Relaxed structures: I4/mmm In(001) on Pnma NdBO3(101)

9 cells of In(001) on 2 of NdBO3(101), with [010] along [10-1]; the film is strained by +1.6% and −0.4% in the plane and −1.1% along its normal. The learned potential PET-MAD placed the film on the substrate, for up to three pairs of terminations. DFT then relaxed up to 6 Å on each side of the interface, with the rest of the substrate held and the rest of the film rigid, and the same atoms of each slab alone.

The interface (B32In45Nd32O96), relaxed in r2SCAN+rVV10:
205
Lattice="0 9.882 0 -10.0794 0 0 0 0 43.2" pbc="T T F"
O -7.518 9.73 6.728
O -5.092 9.722 6.722
O -2.479 9.73 6.728
O -0.052 9.722 6.722
B -6.303 0.336 7.096
B -1.263 0.336 7.096
Nd -8.824 1.925 7.242
Nd -3.784 1.925 7.242
O -7.648 4.036 7.611
O -2.608 4.036 7.611
O -9.998 4.059 7.579
O -4.958 4.059 7.579
O -6.295 1.481 7.898
O -1.256 1.481 7.898
B -8.822 4.675 7.878
B -3.783 4.675 7.878
Nd -8.822 8.095 7.872
Nd -3.782 8.095 7.872
O -6.3 7.421 8.402
O -1.261 7.421 8.402
O -8.817 5.838 8.63
O -3.777 5.838 8.63
Nd -6.302 5.14 9.325
Nd -1.262 5.14 9.325
B -6.3 8.417 9.338
B -1.26 8.417 9.338
O -8.818 1.739 9.552
O -3.778 1.739 9.552
O -7.477 8.977 9.764
O -5.121 8.975 9.762
O -2.437 8.977 9.764
O -0.081 8.975 9.762
B -8.817 2.937 10.242
B -3.777 2.937 10.242
Nd -6.298 1.344 10.332
Nd -1.258 1.344 10.332
O -9.998 3.482 10.647
O -4.959 3.482 10.647
O -7.638 3.475 10.66
O -2.598 3.475 10.66
O -7.479 6.395 11.458
O -5.123 6.393 11.456
O -2.44 6.395 11.458
O -0.083 6.393 11.456
Nd -8.819 8.481 11.818
Nd -3.78 8.481 11.818
B -6.301 6.934 11.895
B -1.261 6.934 11.895
O -10.003 0.837 12.357
O -7.636 0.837 12.357
O -4.963 0.837 12.357
O -2.596 0.837 12.357
Nd -8.819 4.672 12.647
Nd -3.78 4.672 12.647
B -8.819 1.421 12.739
B -3.78 1.421 12.739
O -6.3 8.085 12.661
O -1.26 8.085 12.661
O -6.3 4.05 13.3
O -1.26 4.05 13.3
O -8.819 2.479 13.604
O -3.78 2.479 13.604
B -6.3 5.109 14.165
B -1.26 5.109 14.165
O -8.819 8.326 14.243
O -3.78 8.326 14.243
Nd -6.3 1.858 14.257
Nd -1.26 1.858 14.257
O -7.483 5.692 14.547
O -5.116 5.692 14.547
O -2.443 5.692 14.547
O -0.076 5.692 14.547
B -8.819 9.496 14.95
B -3.78 9.496 14.95
Nd -6.3 7.92 15.048
Nd -1.26 7.92 15.048
O -10.003 0.17 15.371
O -7.636 0.17 15.371
O -4.963 0.17 15.371
O -2.596 0.17 15.371
O -7.483 3.077 16.187
O -5.116 3.077 16.187
O -2.443 3.077 16.187
O -0.076 3.077 16.187
Nd -8.819 5.209 16.511
Nd -3.78 5.209 16.511
B -6.3 3.633 16.608
B -1.26 3.633 16.608
O -10.003 7.437 17.012
O -7.636 7.437 17.012
O -4.963 7.437 17.012
O -2.596 7.437 17.012
Nd -8.819 1.39 17.302
Nd -3.78 1.39 17.302
O -6.3 4.803 17.316
O -1.26 4.803 17.316
B -8.819 8.02 17.393
B -3.78 8.02 17.393
O -6.3 0.768 17.954
O -1.26 0.768 17.954
O -8.819 9.079 18.258
O -3.78 9.079 18.258
B -6.3 1.827 18.819
B -1.26 1.827 18.819
O -8.819 5.044 18.897
O -3.78 5.044 18.897
Nd -6.3 8.457 18.911
Nd -1.26 8.457 18.911
O -7.483 2.41 19.201
O -5.116 2.41 19.201
O -2.443 2.41 19.201
O -0.076 2.41 19.201
B -8.819 6.209 19.624
B -3.78 6.209 19.624
Nd -6.299 4.65 19.692
Nd -1.259 4.652 19.69
O -10.004 6.76 20.042
O -7.633 6.756 20.044
O -4.965 6.756 20.045
O -2.595 6.76 20.04
O -7.484 9.653 20.848
O -5.115 9.654 20.847
O -2.443 9.659 20.857
O -0.076 9.66 20.855
B -6.3 0.332 21.241
Nd -8.819 1.908 21.153
Nd -3.78 1.908 21.152
B -1.26 0.334 21.258
O -9.994 4.163 21.663
O -7.634 4.163 21.672
O -4.961 4.161 21.676
O -2.602 4.167 21.66
O -6.3 1.54 21.893
O -1.26 1.534 21.926
B -8.816 4.734 22.079
B -3.779 4.735 22.079
Nd -8.825 7.987 22.06
Nd -3.774 7.987 22.06
O -1.259 7.305 22.742
O -6.3 7.304 22.751
O -8.818 5.763 22.977
O -3.779 5.764 22.978
O -8.813 1.669 23.544
O -3.792 1.667 23.542
Nd -6.297 5.075 23.523
Nd -1.255 5.061 23.52
B -6.3 8.425 23.541
B -1.26 8.405 23.565
O -7.482 9.055 23.83
O -5.118 9.056 23.829
O -2.447 9.025 23.865
O -0.076 9.031 23.859
Nd -6.299 1.368 24.222
B -8.828 2.877 24.235
B -3.772 2.875 24.23
Nd -1.257 1.351 24.253
O -2.561 3.402 24.535
O -10.036 3.401 24.559
O -7.615 3.412 24.557
O -4.98 3.411 24.572
In -3.818 9.137 25.884
In -8.779 9.168 25.879
In -7.985 6.478 26.913
In -1.291 6.595 26.923
In -4.88 6.532 26.959
In -7.861 3.504 27.287
In -4.72 3.531 27.267
In -1.427 3.31 27.379
In -1.284 0.154 27.613
In -6.298 0.757 27.599
In -9.066 1.383 29.348
In -3.612 1.36 29.367
In -9.643 7.967 29.384
In -3.076 7.993 29.352
In -6.379 8.243 29.388
In -9.722 4.841 29.498
In -2.988 4.925 29.58
In -6.346 5.1 29.632
In -8.034 3.28 31.888
In -4.674 3.28 31.888
In -1.314 3.28 31.888
In -8.034 6.574 31.888
In -4.674 6.574 31.888
In -1.314 6.574 31.888
In -8.034 9.868 31.888
In -4.674 9.868 31.888
In -1.314 9.868 31.888
In -9.713 1.628 34.219
In -6.353 1.628 34.219
In -2.993 1.628 34.219
In -9.713 4.922 34.219
In -6.353 4.922 34.219
In -2.993 4.922 34.219
In -9.713 8.216 34.219
In -6.353 8.216 34.219
In -2.993 8.216 34.219
In -8.033 3.279 36.55
In -4.673 3.279 36.55
In -1.313 3.279 36.55
In -8.033 6.573 36.55
In -4.673 6.573 36.55
In -1.313 6.573 36.55
In -8.033 9.867 36.55
In -4.673 9.867 36.55
In -1.313 9.867 36.55

The strained slab of I4/mmm In(001) alone (In45), relaxed in r2SCAN+rVV10:
45
Lattice="0 9.882 0 -10.0794 0 0 0 0 22.4" pbc="T T F"
In -8.054 3.192 6.39
In -4.681 3.193 6.392
In -1.329 3.191 6.389
In -8.049 6.483 6.393
In -4.689 6.484 6.392
In -1.329 6.483 6.389
In -8.051 9.78 6.391
In -4.687 9.781 6.39
In -1.328 9.779 6.391
In -9.727 1.549 8.825
In -6.366 1.547 8.82
In -3.005 1.549 8.825
In -9.729 4.843 8.824
In -6.367 4.836 8.823
In -3.005 4.845 8.825
In -9.728 8.136 8.824
In -6.367 8.134 8.823
In -3.007 8.138 8.822
In -8.043 3.199 11.206
In -4.684 3.199 11.206
In -1.324 3.199 11.206
In -8.043 6.493 11.206
In -4.684 6.493 11.206
In -1.324 6.493 11.206
In -8.043 9.787 11.206
In -4.684 9.787 11.206
In -1.324 9.787 11.206
In -9.722 1.547 13.537
In -6.363 1.547 13.537
In -3.003 1.547 13.537
In -9.722 4.841 13.537
In -6.363 4.841 13.537
In -3.003 4.841 13.537
In -9.722 8.135 13.537
In -6.363 8.135 13.537
In -3.003 8.135 13.537
In -8.042 3.198 15.869
In -4.683 3.198 15.869
In -1.323 3.198 15.869
In -8.042 6.492 15.869
In -4.683 6.492 15.869
In -1.323 6.492 15.869
In -8.042 9.786 15.869
In -4.683 9.786 15.869
In -1.323 9.786 15.869
